Relaxed structures from a DFT study of these cases:
- tetrakis(dimethylamido)hafnium adsorbed on a full inhibitor layer of methanesulfonic acid (bound by MeSO3H → CH3SO3* + ½ H2; 5.4 per nm²) on bare Cu(111)
- the reaction Hf(NMe2)4 → C8H23HfN4* + H* (by C-H scission; Hf(NMe2)4 = tetrakis(dimethylamido)hafnium) at a full inhibitor layer of methanesulfonic acid (bound by MeSO3H → CH3SO3* + ½ H2; 5.4 per nm²) on bare Cu(111)
- the reaction Hf(NMe2)4 → Hf(NMe2)3* + NMe2* (Hf(NMe2)4 = tetrakis(dimethylamido)hafnium) at a full inhibitor layer of methanesulfonic acid (bound by MeSO3H → CH3SO3* + ½ H2; 5.4 per nm²) on bare Cu(111)
- the reaction [CH3O3S]* + Hf(NMe2)4 → NMe2* + [CH3O3S]Hf(NMe2)3* (Hf(NMe2)4 = tetrakis(dimethylamido)hafnium) at a full inhibitor layer of methanesulfonic acid (bound by MeSO3H → CH3SO3* + ½ H2; 5.4 per nm²) on bare Cu(111)
- tetrakis(dimethylamido)hafnium adsorbed on a full inhibitor layer of methanesulfonic acid (bound by MeSO3H → CH3SO3* + ½ H2; 5.4 per nm²), less one molecule per cell, on bare Cu(111)
- the reaction Hf(NMe2)4 → C8H23HfN4* + H* (by C-H scission; Hf(NMe2)4 = tetrakis(dimethylamido)hafnium) at a full inhibitor layer of methanesulfonic acid (bound by MeSO3H → CH3SO3* + ½ H2; 5.4 per nm²), less one molecule per cell, on bare Cu(111)

They can include metastable forms and reference structures, such as a clean host or a free molecule. Learned potentials proposed many of the starting structures, and made any amorphous part.

A slab (C15Cu108H45HfN4O21S7, net moment 0.7 μB), relaxed in r2SCAN+rVV10 with the first 54 atoms held:
201
Lattice="13.0813 0 0 -6.5407 11.3288 0 0 0 30" pbc="T T F"
Cu 2.907 0 6
Cu 7.267 0 6
Cu 11.628 0 6
Cu 0.727 1.259 6
Cu 5.087 1.259 6
Cu 9.448 1.259 6
Cu -1.454 2.518 6
Cu 2.907 2.518 6
Cu 7.267 2.518 6
Cu 0.727 3.776 6
Cu 5.087 3.776 6
Cu 9.448 3.776 6
Cu -1.454 5.035 6
Cu 2.907 5.035 6
Cu 7.267 5.035 6
Cu -3.634 6.294 6
Cu 0.727 6.294 6
Cu 5.087 6.294 6
Cu -1.454 7.553 6
Cu 2.907 7.553 6
Cu 7.267 7.553 6
Cu -3.634 8.811 6
Cu 0.727 8.811 6
Cu 5.087 8.811 6
Cu -5.814 10.07 6
Cu -1.453 10.07 6
Cu 2.907 10.07 6
Cu 1.454 0 8.056
Cu 5.814 0 8.056
Cu 10.174 0 8.056
Cu -0.727 1.259 8.056
Cu 3.634 1.259 8.056
Cu 7.994 1.259 8.056
Cu 1.454 2.518 8.056
Cu 5.814 2.518 8.056
Cu 10.174 2.518 8.056
Cu -0.727 3.776 8.056
Cu 3.634 3.776 8.056
Cu 7.994 3.776 8.056
Cu -2.907 5.035 8.056
Cu 1.454 5.035 8.056
Cu 5.814 5.035 8.056
Cu -0.727 6.294 8.056
Cu 3.634 6.294 8.056
Cu 7.994 6.294 8.056
Cu -2.907 7.553 8.056
Cu 1.454 7.553 8.056
Cu 5.814 7.553 8.056
Cu -5.087 8.811 8.056
Cu -0.727 8.811 8.056
Cu 3.634 8.811 8.056
Cu -2.907 10.07 8.056
Cu 1.454 10.07 8.056
Cu 5.814 10.07 8.056
Cu 4.357 0.002 10.073
Cu 6.522 1.232 10.123
Cu 10.905 1.25 10.109
Cu 2.168 1.263 10.096
Cu -0.008 2.508 10.141
Cu 4.362 2.505 10.14
Cu 8.713 2.498 10.068
Cu -2.17 3.759 10.124
Cu 2.172 3.763 10.106
Cu 6.531 3.78 10.114
Cu -0.011 5.013 10.146
Cu 4.354 5.011 10.138
Cu 8.704 5.019 10.085
Cu -2.168 6.272 10.106
Cu 2.167 6.259 10.107
Cu -0.014 7.524 10.099
Cu 4.357 7.517 10.079
Cu 8.699 7.554 10.118
Cu -2.203 8.779 10.093
Cu 2.178 8.8 10.09
Cu 6.527 8.787 10.08
Cu -4.369 10.057 10.072
Cu 0.001 10.06 10.075
Cu 4.329 10.066 10.103
Cu 2.161 11.294 10.134
Cu 6.52 11.327 10.092
Cu 6.534 6.283 10.152
Cu -1.455 10.058 12.021
Cu 7.242 10.053 12.04
Cu 0.769 1.21 12.125
Cu 9.423 1.24 12.078
Cu 2.912 2.487 12.143
Cu 7.279 2.488 12.08
Cu 9.429 3.743 12.077
Cu 0.746 6.302 12.135
Cu 9.442 6.286 12.057
Cu 2.892 7.542 12.073
Cu -1.486 7.586 12.147
Cu -3.637 8.825 12.15
Cu 0.71 8.801 12.064
Cu 5.059 8.781 12.053
Cu -3.626 11.308 12.056
Cu 5.042 11.259 12.125
Cu 5.065 1.223 12.195
Cu 11.603 2.493 12.189
Cu 5.116 3.73 12.165
Cu 0.71 3.754 12.167
Cu -1.503 5.005 12.192
Cu 2.905 5.023 12.165
Cu 7.326 5.031 12.171
Cu 5.04 6.313 12.16
Cu 7.258 7.566 12.195
Cu 2.872 10.033 12.222
Cu 0.708 11.31 12.191
O 2.211 3.739 13.781
O -3.884 9.442 14.101
O 0.785 1.022 14.168
O 11.75 2.243 14.225
O 5.262 3.793 14.231
O 5.028 6.228 14.22
O 0.684 6.325 14.154
O -1.368 7.637 14.227
O 7.058 8.278 14.158
O 2.82 9.64 14.198
O 0.398 10.956 14.202
O 5.218 11.131 14.16
O 4.879 0.911 14.25
H 9.51 3.107 14.332
O -1.501 5.212 14.271
O 7.247 5.202 14.254
H 7.803 2.645 14.495
S 12.46 1.018 14.63
H 9.058 1.391 14.553
S 5.833 5.081 14.67
S -0.698 6.387 14.659
C 8.827 2.42 14.861
H -3.793 6.737 14.973
S -4.916 8.823 14.979
S 5.894 0.213 15.054
H -1.837 9.545 15.169
S 2.094 3.853 15.321
H 2.522 1.544 15.525
H 4.001 2.537 15.71
O 0.711 3.714 15.715
C -4.119 7.441 15.736
S 2.606 9.596 15.655
O 2.783 5.03 15.791
H 4.017 7.764 15.826
H 4.926 9.303 15.907
C -1.444 10.239 15.905
C 2.948 2.446 15.956
O -5.353 9.692 16.041
O 6.46 1.082 16.1
O 1.442 8.844 16.05
H 8.634 4.654 16.162
N 8.942 2.571 16.283
H 10.318 4.162 16.276
H -3.272 7.837 16.292
C 4.044 8.767 16.255
O 2.636 10.967 16.252
C 12.458 0.941 16.371
C 5.811 5.07 16.423
C -0.587 6.422 16.408
H 8.249 6.973 16.41
H -0.682 9.771 16.526
H -2.25 10.677 16.495
H -0.037 0.066 16.647
C 9.304 3.926 16.635
H 11.415 0.839 16.673
H -0.184 1.868 16.73
H 4.763 5.004 16.712
H -0.078 5.504 16.696
H 0.002 7.302 16.664
H 6.388 4.205 16.761
H 6.25 6.004 16.769
H -1.596 6.459 16.813
H 2.786 2.478 17.034
H 4 8.725 17.341
Hf 8.151 1.103 17.651
H 9.269 4.074 17.716
H 5.012 1.709 17.851
H 11.004 2.587 17.959
H 4.941 3.359 18.484
C 5.377 2.361 18.642
H 1.509 8.671 18.604
N 0.843 10.677 18.633
N 6.82 2.407 18.658
H 2.785 9.896 18.769
H -1.203 11.119 18.799
H -0.812 9.392 18.881
C 10.852 2.203 18.964
N 9.634 1.428 19.055
C 1.761 9.643 19.052
H 11.735 1.604 19.239
C -0.466 10.403 19.16
H 6.835 4.388 19.385
H 4.978 2.003 19.605
C 7.246 3.394 19.627
H 10.831 3.06 19.659
H 8.331 3.465 19.667
H 1.744 9.514 20.146
H -0.477 10.434 20.263
C 9.45 1.008 20.434
H 8.481 0.529 20.571
H 6.884 3.148 20.638
H 10.233 0.303 20.753
H 9.503 1.871 21.115

A slab (C7Cu108H21O21S7), relaxed in r2SCAN+rVV10 with the first 54 atoms held:
164
Lattice="13.0813 0 0 -6.5407 11.3288 0 0 0 25" pbc="T T F"
Cu 2.907 0 6
Cu 7.267 0 6
Cu 11.628 0 6
Cu 0.727 1.259 6
Cu 5.087 1.259 6
Cu 9.448 1.259 6
Cu -1.454 2.518 6
Cu 2.907 2.518 6
Cu 7.267 2.518 6
Cu 0.727 3.776 6
Cu 5.087 3.776 6
Cu 9.448 3.776 6
Cu -1.454 5.035 6
Cu 2.907 5.035 6
Cu 7.267 5.035 6
Cu -3.634 6.294 6
Cu 0.727 6.294 6
Cu 5.087 6.294 6
Cu -1.454 7.553 6
Cu 2.907 7.553 6
Cu 7.267 7.553 6
Cu -3.634 8.811 6
Cu 0.727 8.811 6
Cu 5.087 8.811 6
Cu -5.814 10.07 6
Cu -1.453 10.07 6
Cu 2.907 10.07 6
Cu 1.454 0 8.056
Cu 5.814 0 8.056
Cu 10.174 0 8.056
Cu -0.727 1.259 8.056
Cu 3.634 1.259 8.056
Cu 7.994 1.259 8.056
Cu 1.454 2.518 8.056
Cu 5.814 2.518 8.056
Cu 10.174 2.518 8.056
Cu -0.727 3.776 8.056
Cu 3.634 3.776 8.056
Cu 7.994 3.776 8.056
Cu -2.907 5.035 8.056
Cu 1.454 5.035 8.056
Cu 5.814 5.035 8.056
Cu -0.727 6.294 8.056
Cu 3.634 6.294 8.056
Cu 7.994 6.294 8.056
Cu -2.907 7.553 8.056
Cu 1.454 7.553 8.056
Cu 5.814 7.553 8.056
Cu -5.087 8.811 8.056
Cu -0.727 8.811 8.056
Cu 3.634 8.811 8.056
Cu -2.907 10.07 8.056
Cu 1.454 10.07 8.056
Cu 5.814 10.07 8.056
Cu 6.52 1.236 10.111
Cu 10.902 1.247 10.099
Cu 2.162 1.26 10.104
Cu -0.014 2.506 10.147
Cu 4.351 2.501 10.121
Cu 8.713 2.498 10.067
Cu -2.17 3.76 10.12
Cu 2.168 3.768 10.102
Cu 6.531 3.779 10.102
Cu -0.009 5.014 10.141
Cu 4.351 5.014 10.128
Cu 8.706 5.024 10.08
Cu -2.165 6.276 10.107
Cu 2.177 6.28 10.144
Cu -0.012 7.528 10.107
Cu 4.341 7.514 10.11
Cu 8.702 7.554 10.118
Cu -2.198 8.784 10.105
Cu 2.178 8.785 10.102
Cu 6.525 8.784 10.081
Cu -4.368 10.053 10.076
Cu 0.002 10.063 10.087
Cu 4.332 10.053 10.082
Cu -2.19 11.322 10.07
Cu 2.166 11.296 10.127
Cu 6.526 11.325 10.088
Cu 6.533 6.282 10.154
Cu -1.454 10.069 12.049
Cu 7.247 10.052 12.048
Cu 0.748 1.21 12.149
Cu 5.059 1.228 12.148
Cu 9.419 1.258 12.091
Cu 2.898 2.481 12.136
Cu 7.286 2.493 12.075
Cu 5.107 3.723 12.119
Cu 9.423 3.74 12.075
Cu 0.728 6.292 12.134
Cu 9.446 6.287 12.057
Cu 0.697 8.812 12.08
Cu 5.081 8.776 12.054
Cu -3.646 11.306 12.064
Cu 5.044 11.255 12.08
Cu 11.582 2.493 12.189
Cu 0.696 3.75 12.167
Cu -1.514 4.997 12.188
Cu 2.906 5.019 12.162
Cu 7.337 5.021 12.164
Cu 5.059 6.294 12.171
Cu 2.885 7.54 12.199
Cu -1.484 7.588 12.162
Cu 7.269 7.558 12.194
Cu -3.63 8.825 12.156
Cu 2.877 10.078 12.169
Cu 0.724 11.326 12.177
O 2.189 3.683 13.742
O 2.904 8.923 13.833
O 4.822 0.694 14.067
O 5.218 3.715 14.137
O 0.655 6.242 14.134
O 7.106 8.312 14.12
O -3.796 9.412 14.115
O 5.209 11.016 14.079
O 0.534 11.117 14.141
O 0.641 1.088 14.188
O 11.502 2.121 14.202
O 7.301 4.989 14.245
O 5.152 6.149 14.222
O -1.359 7.62 14.241
O -1.556 5.195 14.254
S 12.308 0.953 14.607
S 5.878 4.936 14.639
S -0.722 6.347 14.653
S 5.996 0.403 14.957
H -3.824 6.702 14.987
S -4.868 8.83 14.97
S 2.082 3.759 15.29
S 2.664 9.175 15.346
H -1.438 9.622 15.426
H 2.496 1.444 15.457
H 3.992 2.422 15.605
O 6.417 1.533 15.74
O 0.701 3.628 15.687
C -4.143 7.417 15.744
H 4.874 8.462 15.71
O 1.373 8.649 15.725
O 2.932 10.547 15.684
O 2.785 4.927 15.766
C 2.946 2.338 15.881
H 3.678 7.128 15.866
O -5.313 9.716 16.011
C -1.12 10.467 16.034
C 3.9 8.166 16.098
C 12.247 0.858 16.349
H -3.296 7.782 16.321
C 5.835 4.835 16.388
C -0.603 6.349 16.399
H 8.189 6.975 16.396
H 12.874 0.017 16.639
H 11.203 0.685 16.606
H -1.952 10.881 16.603
H -0.457 1.807 16.725
H 6.374 3.928 16.66
H 4.785 4.787 16.672
H -0.091 5.427 16.667
H -0.02 7.228 16.669
H -0.286 10.183 16.671
H 6.309 5.727 16.79
H -1.612 6.371 16.804
H 2.821 2.357 16.964
H 3.832 8.352 17.169

A slab (C15Cu108H45HfN4O21S7), relaxed in r2SCAN+rVV10 with the first 54 atoms held:
201
Lattice="13.0813 0 0 -6.5407 11.3288 0 0 0 30" pbc="T T F"
Cu 2.907 0 6
Cu 7.267 0 6
Cu 11.628 0 6
Cu 0.727 1.259 6
Cu 5.087 1.259 6
Cu 9.448 1.259 6
Cu -1.454 2.518 6
Cu 2.907 2.518 6
Cu 7.267 2.518 6
Cu 0.727 3.776 6
Cu 5.087 3.776 6
Cu 9.448 3.776 6
Cu -1.454 5.035 6
Cu 2.907 5.035 6
Cu 7.267 5.035 6
Cu -3.634 6.294 6
Cu 0.727 6.294 6
Cu 5.087 6.294 6
Cu -1.454 7.553 6
Cu 2.907 7.553 6
Cu 7.267 7.553 6
Cu -3.634 8.811 6
Cu 0.727 8.811 6
Cu 5.087 8.811 6
Cu -5.814 10.07 6
Cu -1.453 10.07 6
Cu 2.907 10.07 6
Cu 1.454 0 8.056
Cu 5.814 0 8.056
Cu 10.174 0 8.056
Cu -0.727 1.259 8.056
Cu 3.634 1.259 8.056
Cu 7.994 1.259 8.056
Cu 1.454 2.518 8.056
Cu 5.814 2.518 8.056
Cu 10.174 2.518 8.056
Cu -0.727 3.776 8.056
Cu 3.634 3.776 8.056
Cu 7.994 3.776 8.056
Cu -2.907 5.035 8.056
Cu 1.454 5.035 8.056
Cu 5.814 5.035 8.056
Cu -0.727 6.294 8.056
Cu 3.634 6.294 8.056
Cu 7.994 6.294 8.056
Cu -2.907 7.553 8.056
Cu 1.454 7.553 8.056
Cu 5.814 7.553 8.056
Cu -5.087 8.811 8.056
Cu -0.727 8.811 8.056
Cu 3.634 8.811 8.056
Cu -2.907 10.07 8.056
Cu 1.454 10.07 8.056
Cu 5.814 10.07 8.056
Cu 8.711 2.494 10.027
Cu 6.521 1.242 10.113
Cu 10.901 1.242 10.116
Cu 2.175 1.262 10.094
Cu -0.013 2.508 10.142
Cu 4.356 2.508 10.126
Cu 10.904 3.746 10.123
Cu 2.169 3.764 10.108
Cu 6.532 3.778 10.114
Cu -0.012 5.016 10.139
Cu 4.349 5.015 10.13
Cu 8.706 5.012 10.087
Cu -2.163 6.271 10.104
Cu 2.157 6.258 10.104
Cu -0.003 7.545 10.146
Cu 4.353 7.516 10.072
Cu 8.699 7.555 10.119
Cu -2.203 8.771 10.099
Cu 2.16 8.807 10.114
Cu 6.531 8.788 10.083
Cu 0.014 10.045 10.114
Cu -4.363 10.051 10.076
Cu 4.332 10.06 10.083
Cu -2.178 11.321 10.069
Cu 2.161 11.314 10.121
Cu 6.536 11.326 10.082
Cu 6.537 6.282 10.151
Cu 9.439 6.274 12.047
Cu 5.052 8.769 12.043
Cu -1.464 10.045 12.033
Cu 7.256 10.053 12.047
Cu 0.787 1.222 12.121
Cu 9.427 1.256 12.096
Cu 2.906 2.502 12.144
Cu 7.284 2.497 12.081
Cu 5.11 3.733 12.142
Cu 9.422 3.735 12.09
Cu 0.733 6.282 12.142
Cu 2.889 7.538 12.058
Cu -3.626 11.302 12.055
Cu 5.079 11.254 12.088
Cu 5.037 1.227 12.163
Cu 11.628 2.461 12.216
Cu 0.709 3.752 12.169
Cu -1.516 4.966 12.171
Cu 2.898 5.024 12.165
Cu 7.313 5.048 12.181
Cu 5.039 6.306 12.152
Cu -1.492 7.566 12.157
Cu 7.256 7.567 12.201
Cu -3.641 8.819 12.17
Cu 2.9 10.057 12.162
Cu 0.673 11.308 12.163
Cu 0.728 8.806 12.25
H 8.725 2.507 13.019
O 2.204 3.724 13.84
O 0.565 6.156 14.143
O -3.874 9.302 14.149
O 5.544 10.912 14.087
O 7.048 0.297 14.179
O 0.846 1.146 14.183
O 5.211 3.769 14.206
O 5.062 6.203 14.199
O -1.483 7.484 14.227
O 7.072 8.131 14.187
O 2.948 10.424 14.17
O 4.779 1.117 14.259
O 11.622 1.981 14.273
O -1.622 5.062 14.325
O 7.245 5.093 14.325
O 1.059 8.914 14.526
S 12.542 0.882 14.622
S 5.812 5.03 14.673
S -0.808 6.242 14.663
H -1.438 9.625 14.713
H 3.539 7.727 14.794
S 5.86 0.488 15.024
H 9.286 6.563 14.987
S -4.901 8.661 15.013
H 7.98 2.415 15.061
H 9.495 3.51 15.131
S 2.202 9.597 15.128
S 2.029 3.855 15.362
C 8.847 2.77 15.605
C -1.334 10.285 15.57
H 2.559 1.581 15.688
O 0.644 3.653 15.734
C 3.309 8.342 15.664
O 2.64 5.08 15.834
C -4.113 7.264 15.755
H 3.986 2.641 15.86
H 4.22 8.807 16.04
H -2.314 10.512 15.987
C 2.933 2.521 16.086
O -5.329 9.507 16.098
O 6.252 1.235 16.244
H -3.262 7.656 16.309
H -0.666 9.866 16.319
O 1.842 10.389 16.331
C 12.551 0.729 16.365
C 5.68 5.012 16.419
C -0.641 6.345 16.408
H 8.251 6.798 16.427
H 2.818 7.717 16.409
H 4.614 5.061 16.645
H -0.118 7.278 16.616
H -6.387 11.246 16.603
H 11.533 0.485 16.668
H -0.056 5.48 16.716
H -0.204 1.687 16.765
N 9.082 2.313 16.768
H 10.92 3.373 16.764
H 6.117 4.079 16.768
H 6.208 5.877 16.817
H -1.631 6.338 16.857
H 2.744 2.598 17.157
C 10.243 2.874 17.463
Hf 7.793 0.603 17.895
H 10.765 2.08 17.991
H 3.144 9.394 18.046
H 7.735 3.895 18.091
H 9.895 3.583 18.216
H -2.29 10.37 18.306
H 4.772 0.734 18.426
H -0.671 8.603 18.603
H 4.654 10.136 18.594
N -0.212 10.666 18.604
C 3.585 10.006 18.827
C -1.589 11.056 18.809
H 1.036 8.997 18.886
N 2.898 11.277 18.951
C 7.388 3.581 19.073
C 0.014 9.324 19.085
N 7.291 2.144 19.172
H 6.415 4.065 19.256
H 8.082 3.995 19.826
H 3.536 9.438 19.769
H -1.857 11.048 19.877
H 11.097 0.806 19.951
C 10.011 0.667 20.079
H 9.553 1.648 20.193
H -0.159 9.238 20.17
C 6.818 1.815 20.511
H 6.768 0.736 20.657
H 5.82 2.238 20.699
H 9.877 0.111 21.019
H 7.491 2.229 21.278

A slab (C15Cu108H45HfN4O21S7), relaxed in r2SCAN+rVV10 with the first 54 atoms held:
201
Lattice="13.0813 0 0 -6.5407 11.3288 0 0 0 30" pbc="T T F"
Cu 2.907 0 6
Cu 7.267 0 6
Cu 11.628 0 6
Cu 0.727 1.259 6
Cu 5.087 1.259 6
Cu 9.448 1.259 6
Cu -1.454 2.518 6
Cu 2.907 2.518 6
Cu 7.267 2.518 6
Cu 0.727 3.776 6
Cu 5.087 3.776 6
Cu 9.448 3.776 6
Cu -1.454 5.035 6
Cu 2.907 5.035 6
Cu 7.267 5.035 6
Cu -3.634 6.294 6
Cu 0.727 6.294 6
Cu 5.087 6.294 6
Cu -1.454 7.553 6
Cu 2.907 7.553 6
Cu 7.267 7.553 6
Cu -3.634 8.811 6
Cu 0.727 8.811 6
Cu 5.087 8.811 6
Cu -5.814 10.07 6
Cu -1.453 10.07 6
Cu 2.907 10.07 6
Cu 1.454 0 8.056
Cu 5.814 0 8.056
Cu 10.174 0 8.056
Cu -0.727 1.259 8.056
Cu 3.634 1.259 8.056
Cu 7.994 1.259 8.056
Cu 1.454 2.518 8.056
Cu 5.814 2.518 8.056
Cu 10.174 2.518 8.056
Cu -0.727 3.776 8.056
Cu 3.634 3.776 8.056
Cu 7.994 3.776 8.056
Cu -2.907 5.035 8.056
Cu 1.454 5.035 8.056
Cu 5.814 5.035 8.056
Cu -0.727 6.294 8.056
Cu 3.634 6.294 8.056
Cu 7.994 6.294 8.056
Cu -2.907 7.553 8.056
Cu 1.454 7.553 8.056
Cu 5.814 7.553 8.056
Cu -5.087 8.811 8.056
Cu -0.727 8.811 8.056
Cu 3.634 8.811 8.056
Cu -2.907 10.07 8.056
Cu 1.454 10.07 8.056
Cu 5.814 10.07 8.056
Cu 8.712 2.494 10.036
Cu 4.359 0.001 10.076
Cu 13.061 -0.001 10.09
Cu 6.529 1.237 10.131
Cu 10.896 1.248 10.122
Cu 2.172 1.261 10.095
Cu -0.012 2.509 10.137
Cu 4.365 2.504 10.14
Cu 2.173 3.762 10.108
Cu 6.538 3.773 10.123
Cu 10.9 3.754 10.133
Cu -0.013 5.012 10.146
Cu 4.354 5.013 10.14
Cu 8.706 5.01 10.092
Cu -2.169 6.271 10.108
Cu 2.164 6.257 10.108
Cu -0.016 7.522 10.101
Cu 4.357 7.513 10.086
Cu 8.697 7.555 10.119
Cu -2.205 8.777 10.095
Cu 2.178 8.8 10.093
Cu 6.526 8.787 10.083
Cu -4.368 10.056 10.074
Cu 0.002 10.059 10.077
Cu 4.329 10.063 10.106
Cu 2.166 11.3 10.144
Cu 6.537 6.279 10.156
Cu -1.46 10.053 12.026
Cu 7.242 10.056 12.04
Cu 0.776 1.213 12.117
Cu 9.413 1.246 12.114
Cu 2.916 2.487 12.142
Cu 7.283 2.481 12.108
Cu 9.417 3.733 12.105
Cu 0.735 6.296 12.138
Cu 9.44 6.283 12.054
Cu 2.889 7.535 12.076
Cu 0.71 8.789 12.07
Cu 5.057 8.776 12.059
Cu -3.623 11.307 12.061
Cu 5.045 11.258 12.124
Cu 5.065 1.216 12.203
Cu 11.622 2.489 12.191
Cu 5.118 3.731 12.157
Cu 0.71 3.758 12.164
Cu -1.515 4.997 12.193
Cu 2.907 5.027 12.167
Cu 7.319 5.051 12.182
Cu 5.045 6.31 12.177
Cu -1.49 7.582 12.152
Cu 7.26 7.572 12.198
Cu -3.639 8.824 12.157
Cu 2.871 10.017 12.23
Cu 0.695 11.277 12.186
H 8.694 2.5 13.056
O 2.207 3.753 13.772
O 0.639 6.287 14.148
O -3.868 9.425 14.12
O 0.816 1.111 14.165
O 11.708 2.202 14.236
O 5.257 3.783 14.209
O 5.107 6.22 14.239
O -1.389 7.635 14.234
O 7.07 8.268 14.157
O 2.926 9.853 14.238
O 0.489 11.038 14.206
O 5.33 11.098 14.159
O 4.989 1.018 14.29
O 7.293 5.114 14.306
O -1.563 5.212 14.303
S -0.583 1.019 14.63
S 5.866 5.04 14.682
S -0.735 6.378 14.668
H -3.797 6.719 14.993
S -4.91 8.81 14.987
S 5.992 0.284 15.071
H 9.229 1.669 15.108
H 9.684 3.485 15.105
H -1.794 9.646 15.125
S 2.083 3.877 15.31
H 2.529 1.572 15.532
C 9.326 2.607 15.646
H 3.997 2.578 15.708
O 0.699 3.73 15.703
S 2.624 9.629 15.657
O 2.764 5.062 15.773
C -4.13 7.423 15.754
H 4.063 7.809 15.75
O 1.46 8.816 15.904
C -1.377 10.302 15.884
C 2.946 2.482 15.957
H 4.936 9.349 15.997
O -5.354 9.681 16.044
O 6.588 1.115 16.14
H -3.29 7.815 16.323
C 4.048 8.775 16.258
C 12.501 0.941 16.374
C 5.79 4.991 16.434
C -0.59 6.436 16.413
H 8.223 6.957 16.414
O 2.58 10.932 16.404
H -0.634 9.79 16.494
H -2.17 10.742 16.49
H 0.023 7.307 16.639
H 0.091 0.132 16.654
H 11.477 0.717 16.67
H -0.246 1.91 16.738
H 4.732 4.982 16.693
H -0.093 5.514 16.707
H 6.294 4.08 16.76
H 6.279 5.883 16.822
H -1.587 6.51 16.842
N 9.025 2.642 16.879
H 9.51 4.701 16.889
H 2.784 2.521 17.034
H 3.954 8.642 17.334
C 9.161 3.919 17.569
H 4.923 1.693 17.736
Hf 7.941 0.771 17.961
H 8.197 4.194 17.998
H 10.95 1.944 18.319
H 9.861 3.813 18.398
H 1.057 8.303 18.447
H 4.916 3.274 18.527
C 5.216 2.22 18.642
H 2.436 9.382 18.704
N 0.578 10.359 18.704
H -1.226 9.256 18.793
N 6.635 2.086 18.889
C 1.398 9.198 18.985
H -1.4 11.005 19.011
C -0.752 10.155 19.226
C 10.774 1.472 19.282
H 11.563 0.717 19.432
N 9.455 0.888 19.352
H 4.62 1.824 19.48
H 6.692 3.902 19.975
H 10.922 2.235 20.065
C 6.971 2.84 20.083
H 1.386 8.963 20.061
H 8.039 2.788 20.291
H -0.743 10.007 20.318
C 9.255 0.345 20.687
H 1.71 11.266 20.798
H 3.439 10.877 20.913
H 6.43 2.467 20.967
H 9.391 1.125 21.453
